Relaxed structures from a DFT study of C on Si's site next to Mg on Si's site in Si3N4 (P63/m)

They can include metastable forms, forms that only their symmetry keeps from distorting, and reference structures, such as a clean host or a free molecule. Many lattices were held, and may come from another functional. Learned potentials proposed many of the starting structures, and made any amorphous part.

A supercell with the defect (1 C, 1 Mg, 48 N and 34 Si atoms, charge -1, net moment 1 μB), relaxed in r2SCAN:
84
Lattice="3.8027 -6.5865 -5.8122 3.8027 6.5865 -5.8122 7.6055 0 5.8122" pbc="T T T"
N 9.745 -0.249 -9.566
N 6.213 -1.944 -9.431
N 6.595 2.179 -9.415
Si 9.982 -1.189 -8.063
Si 5.383 -1.504 -7.973
N 8.995 1.876 -7.983
Si 7.432 2.655 -7.954
N 10.026 -0.249 -6.595
Si 7.789 -2.696 -6.528
N 6.226 -1.956 -6.526
Si 5.173 1.167 -6.523
Si 9.844 1.473 -6.547
N 6.594 2.132 -6.535
N 7.714 4.309 -5.191
N 8.625 -2.209 -5.094
N 11.391 -2.189 -5.094
N 3.789 -2.14 -5.051
Si 5.392 -1.503 -5.061
Si 12.978 -1.512 -5.08
Si 10.012 -1.168 -5.114
N 5.222 0.216 -5.079
N 12.826 0.211 -5.076
N 8.987 1.853 -5.101
Si 7.433 2.634 -5.114
N 5.173 -4.431 -5.022
Si 3.555 -3.838 -5.046
N 4.805 4.623 -5.045
C 5.567 5.802 -5.008
N 6.593 2.172 -3.652
N 11.397 2.171 -3.66
Si 5.989 -5.049 -3.644
N 7.6 -4.425 -3.636
N 10.4 -4.412 -3.629
Si 7.826 -2.697 -3.627
N 6.277 -1.933 -3.628
N 9.991 -0.238 -3.649
Si 5.161 1.172 -3.637
Si 12.79 1.168 -3.621
Si 9.824 1.487 -3.643
N 3.819 2.267 -3.645
Si 3.999 3.962 -3.613
N 7.594 4.403 -2.28
Si 11.214 -3.922 -2.164
N 8.664 -2.231 -2.19
N 11.414 -2.203 -2.167
Si 5.456 -1.518 -2.154
Si 10.028 -1.167 -2.188
N 5.182 0.215 -2.178
N 12.792 0.215 -2.168
N 8.99 1.98 -2.193
Si 7.401 2.672 -2.211
N 12.33 4.33 -2.177
N 4.796 4.396 -2.157
Si 9.207 5.068 -2.201
N 3.976 -2.294 -2.011
Mg 2.442 -1.072 -2.042
N 9.97 -0.197 -0.765
Si 11.606 3.951 -0.752
Si 9.001 -5.432 -0.719
N 7.618 -4.401 -0.731
N 10.403 -4.409 -0.704
Si 7.867 -2.683 -0.71
N 6.356 -1.881 -0.724
Si 5.182 1.159 -0.727
Si 9.817 1.533 -0.718
N 3.776 2.17 -0.715
N 6.58 2.196 -0.746
N 9.995 4.622 -0.715
Si 2.156 1.559 -0.623
N 11.408 2.218 -0.648
N 2.047 -0.133 -0.307
N 8.666 -2.21 0.743
Si 5.429 -1.516 0.695
Si 10.009 -1.089 0.75
N 5.225 0.214 0.72
N 8.979 2.047 0.711
Si 7.39 2.686 0.716
N 10.04 -0.083 2.063
Si 7.819 -2.685 2.201
N 6.23 -1.962 2.161
Si 5.201 1.147 2.172
Si 9.828 1.549 2.162
N 5.211 0.208 3.63
N 8.998 1.963 3.668

A supercell with the defect (1 C, 1 Mg, 48 N and 34 Si atoms, charge -1, net moment 1 μB), relaxed in HSE06:
84
Lattice="3.8027 -6.5865 -5.8122 3.8027 6.5865 -5.8122 7.6055 0 5.8122" pbc="T T T"
N 9.74 -0.249 -9.569
N 6.211 -1.945 -9.432
N 6.595 2.18 -9.415
Si 9.981 -1.188 -8.065
Si 5.382 -1.505 -7.973
N 8.997 1.877 -7.984
Si 7.433 2.657 -7.953
N 10.025 -0.248 -6.597
Si 7.79 -2.699 -6.527
N 6.225 -1.958 -6.527
Si 5.171 1.165 -6.522
Si 9.847 1.475 -6.548
N 6.594 2.129 -6.536
N 7.716 4.308 -5.195
N 8.624 -2.208 -5.093
N 11.389 -2.188 -5.095
N 3.788 -2.139 -5.053
Si 5.392 -1.507 -5.061
Si 12.976 -1.513 -5.081
Si 10.01 -1.167 -5.115
N 5.222 0.214 -5.078
N 12.826 0.21 -5.076
N 8.991 1.854 -5.102
Si 7.435 2.627 -5.117
N 5.171 -4.43 -5.022
Si 3.552 -3.836 -5.047
N 4.801 4.632 -5.043
C 5.56 5.807 -5.005
N 6.594 2.172 -3.655
N 11.398 2.17 -3.66
N 10.03 4.619 -3.653
Si 5.988 -5.049 -3.645
N 7.6 -4.428 -3.637
N 10.4 -4.411 -3.631
Si 7.826 -2.7 -3.627
N 6.275 -1.939 -3.628
N 9.991 -0.237 -3.65
Si 5.16 1.17 -3.636
Si 12.79 1.168 -3.62
Si 9.825 1.488 -3.642
N 3.821 2.27 -3.645
Si 3.998 3.965 -3.613
N 7.593 4.404 -2.287
Si 11.213 -3.921 -2.166
N 8.665 -2.231 -2.19
N 11.414 -2.203 -2.168
Si 5.455 -1.524 -2.153
Si 10.029 -1.166 -2.189
N 5.186 0.213 -2.178
N 12.792 0.214 -2.167
N 8.99 1.981 -2.192
Si 7.401 2.674 -2.213
N 12.324 4.334 -2.176
N 4.795 4.396 -2.156
Si 9.205 5.065 -2.203
N 3.978 -2.297 -1.993
Mg 2.443 -1.073 -2.04
N 9.973 -0.195 -0.766
Si 11.604 3.954 -0.75
Si 9.002 -5.434 -0.719
N 7.621 -4.402 -0.731
N 10.403 -4.408 -0.705
Si 7.872 -2.684 -0.709
N 6.36 -1.885 -0.725
Si 5.183 1.158 -0.727
Si 9.817 1.535 -0.717
N 3.776 2.168 -0.714
N 6.58 2.197 -0.748
N 9.993 4.621 -0.716
Si 2.153 1.561 -0.621
N 11.408 2.22 -0.644
N 2.042 -0.131 -0.3
N 8.667 -2.208 0.745
Si 5.436 -1.517 0.692
Si 10.012 -1.086 0.749
N 5.23 0.212 0.72
N 8.978 2.048 0.712
Si 7.388 2.687 0.715
N 10.045 -0.08 2.062
Si 7.819 -2.686 2.202
Si 5.202 1.146 2.172
Si 9.829 1.553 2.162
N 5.213 0.206 3.63
N 8.998 1.964 3.669

A supercell with the defect (1 C, 1 Mg, 48 N and 34 Si atoms, charge -1, net moment 1 μB), relaxed in PBEsol:
84
Lattice="3.8027 -6.5865 -5.8122 3.8027 6.5865 -5.8122 7.6055 0 5.8122" pbc="T T T"
N 9.752 -0.244 -9.571
N 6.224 -1.954 -9.432
N 6.581 2.17 -9.416
Si 9.994 -1.173 -8.064
Si 5.391 -1.52 -7.973
N 8.984 1.877 -7.986
Si 7.414 2.647 -7.955
N 10.033 -0.234 -6.594
Si 7.807 -2.702 -6.528
N 6.237 -1.968 -6.525
Si 5.163 1.152 -6.522
Si 9.836 1.49 -6.544
N 6.579 2.128 -6.535
N 7.682 4.333 -5.223
N 8.64 -2.21 -5.092
N 11.391 -2.187 -5.092
Si 5.4 -1.523 -5.061
Si 12.986 -1.529 -5.081
Si 10.02 -1.153 -5.113
N 5.22 0.2 -5.079
N 12.82 0.196 -5.076
N 8.973 1.871 -5.101
Si 7.414 2.66 -5.117
N 5.167 -4.412 -5.022
Si 3.536 -3.837 -5.047
N 3.788 -2.139 -5.043
N 4.823 4.625 -5.046
C 5.585 5.802 -5.008
N 6.576 2.176 -3.655
N 11.395 2.172 -3.662
N 10.038 4.61 -3.655
Si 5.985 -5.042 -3.647
N 7.601 -4.429 -3.636
N 10.388 -4.414 -3.629
Si 7.843 -2.705 -3.626
N 6.288 -1.945 -3.626
N 9.992 -0.223 -3.648
Si 5.15 1.16 -3.639
Si 12.776 1.153 -3.621
Si 9.813 1.505 -3.643
N 3.819 2.269 -3.645
Si 4.018 3.962 -3.615
N 7.596 4.405 -2.28
Si 11.198 -3.921 -2.164
N 8.679 -2.232 -2.189
N 11.414 -2.203 -2.163
Si 5.47 -1.528 -2.152
Si 10.037 -1.153 -2.188
N 5.179 0.203 -2.178
N 12.784 0.2 -2.168
N 8.981 1.993 -2.19
Si 7.384 2.677 -2.213
N 12.357 4.331 -2.178
N 4.811 4.4 -2.155
Si 9.215 5.051 -2.202
N 3.972 -2.295 -2.01
Mg 2.456 -1.049 -2.035
N 9.972 -0.184 -0.763
Si 8.99 -5.446 -0.719
N 7.617 -4.4 -0.731
N 10.391 -4.415 -0.704
Si 7.882 -2.685 -0.708
N 6.363 -1.891 -0.721
Si 5.177 1.147 -0.725
Si 9.811 1.549 -0.717
N 3.778 2.167 -0.719
N 6.568 2.195 -0.747
Si 11.628 3.95 -0.748
N 10.01 4.611 -0.716
Si 2.151 1.573 -0.623
N 11.409 2.218 -0.642
N 2.045 -0.12 -0.307
N 8.684 -2.211 0.744
Si 5.413 -1.536 0.694
N 5.225 0.201 0.72
N 8.971 2.061 0.713
Si 7.373 2.689 0.717
Si 10.017 -1.075 0.751
N 10.051 -0.069 2.069
Si 7.834 -2.686 2.201
Si 5.195 1.133 2.172
Si 9.822 1.569 2.163
N 5.207 0.193 3.63
N 8.99 1.975 3.668

A supercell with the defect (1 C, 1 Mg, 48 N and 34 Si atoms, charge -1, net moment 1 μB), relaxed in RPBE:
84
Lattice="3.8027 -6.5865 -5.8122 3.8027 6.5865 -5.8122 7.6055 0 5.8122" pbc="T T T"
N 9.748 -0.242 -9.568
N 6.224 -1.95 -9.432
N 6.585 2.168 -9.416
Si 9.991 -1.175 -8.064
Si 5.391 -1.517 -7.973
N 8.983 1.873 -7.984
Si 7.417 2.646 -7.955
N 10.03 -0.238 -6.594
Si 7.805 -2.7 -6.528
N 6.238 -1.961 -6.526
Si 5.165 1.153 -6.523
Si 9.836 1.486 -6.544
N 6.582 2.126 -6.535
N 7.684 4.332 -5.219
N 8.637 -2.208 -5.093
N 11.392 -2.188 -5.093
Si 5.401 -1.519 -5.061
Si 12.986 -1.527 -5.082
Si 10.018 -1.155 -5.113
N 5.224 0.202 -5.079
N 12.825 0.198 -5.076
N 8.972 1.864 -5.101
Si 7.417 2.656 -5.117
N 5.17 -4.407 -5.02
Si 3.538 -3.836 -5.046
N 3.788 -2.136 -5.043
N 4.82 4.618 -5.047
C 5.573 5.805 -5.009
N 6.58 2.173 -3.655
N 11.395 2.172 -3.661
Si 5.985 -5.041 -3.646
N 7.601 -4.429 -3.634
N 10.392 -4.418 -3.629
Si 7.842 -2.703 -3.626
N 6.291 -1.936 -3.626
N 9.987 -0.226 -3.648
Si 5.153 1.161 -3.639
Si 12.779 1.155 -3.621
Si 9.813 1.501 -3.642
N 3.818 2.267 -3.645
Si 4.014 3.96 -3.615
N 7.596 4.405 -2.284
Si 11.201 -3.922 -2.164
N 8.678 -2.233 -2.188
N 11.415 -2.203 -2.164
Si 5.471 -1.526 -2.153
Si 10.035 -1.156 -2.187
N 5.175 0.203 -2.179
N 12.787 0.202 -2.168
N 8.98 1.988 -2.191
Si 7.386 2.675 -2.213
N 12.358 4.335 -2.178
N 4.808 4.401 -2.156
Si 9.216 5.054 -2.202
N 3.975 -2.296 -2.013
Mg 2.46 -1.049 -2.033
N 9.965 -0.187 -0.763
Si 11.625 3.949 -0.751
Si 8.993 -5.445 -0.719
N 7.616 -4.401 -0.731
N 10.396 -4.418 -0.703
Si 7.881 -2.684 -0.708
N 6.368 -1.881 -0.721
Si 5.177 1.147 -0.725
Si 9.81 1.545 -0.718
N 3.777 2.167 -0.719
N 6.571 2.191 -0.747
N 10.009 4.615 -0.717
Si 2.149 1.574 -0.622
N 11.408 2.217 -0.644
N 2.032 -0.12 -0.312
N 8.682 -2.211 0.745
Si 5.417 -1.534 0.694
N 5.224 0.202 0.721
N 8.971 2.057 0.712
Si 7.376 2.686 0.716
Si 10.013 -1.076 0.752
N 10.041 -0.074 2.072
Si 7.833 -2.685 2.203
N 6.238 -1.971 2.157
Si 5.197 1.133 2.172
Si 9.821 1.564 2.163
N 5.211 0.195 3.631
N 8.99 1.971 3.668
